Crystal record: Ba2LiAgHfS5 (P-1)

This crystal was built from Ba2Cu2HfS5 (C2/m; itself a constructed crystal) by replacing Cu by Li, then replacing 50% of the Li by Ag in an ordered pattern.

How was it computed?
The geometry is from PBEsol (our DFT code, 420 eV cutoff) under symmetry constraints. Single-point runs followed with the hybrid HSE06 (VASP).

Computing times, on virtual CPUs of a shared AMD EPYC server
Method | k-points | One run
PBEsol (our DFT code) | 3×3×3 | 1.9 min on 1 CPU
r2SCAN (VASP) | 3×3×3 | not given
mBEEF (VASP) | 3×3×3 | not given
PBE0 (VASP) | 2×2×2 | not given
HSE06 (VASP) | 2×2×2 | not given
One run is the wall time to compute the 20-atom cell from scratch, at fixed geometry with those k-points, plus any analysis of its bands, orbitals and charges, which differs between methods.

The formation energy's elemental references include the S8 molecule.

Where are the atoms?
{"space_group": "P-1 (No. 2)", "abc_angstrom": [7.054, 7.924, 9.041], "angles": [102.65, 99.3, 106.25], "sites": [["S", "2i", 0.5125, 0.2565, 0.5052], ["S", "2i", 0.039, 0.2, 0.7233], ["S", "2i", 0.0353, 0.6819, 0.7225], ["S", "2i", 0.2602, 0.5826, 0.0638], ["S", "2i", 0.2633, 0.0774, 0.0488], ["Ag", "2i", 0.1762, 0.1221, 0.3268], ["Li", "2i", 0.1694, 0.622, 0.3177], ["Ba", "2i", 0.3791, 0.0261, 0.7231], ["Ba", "2i", 0.6049, 0.4669, 0.2659], ["Hf", "2i", 0.0053, 0.7547, 0.0008]]}

What does the calculation predict?
Band gap (eV): PBEsol gives 0.70, HSE06 gives 1.61
Formation energy (eV/atom): PBEsol gives −1.605
Volume per atom (Å³): PBEsol gives 22.99

In PBEsol the gap is indirect; the valence edge is mainly S p; the conduction edge is mainly Hf d. PBE0 typically makes a semiconductor's gap 0.5 eV too wide. The hybrid PBE0 in the program VASP disagrees on the band gap, giving 2.31 eV.

What is known of its stability?
At 0 K, the machine-learned potential PET-OMat-S+D3(BJ) finds no imaginary vibration in a supercell of 80 atoms.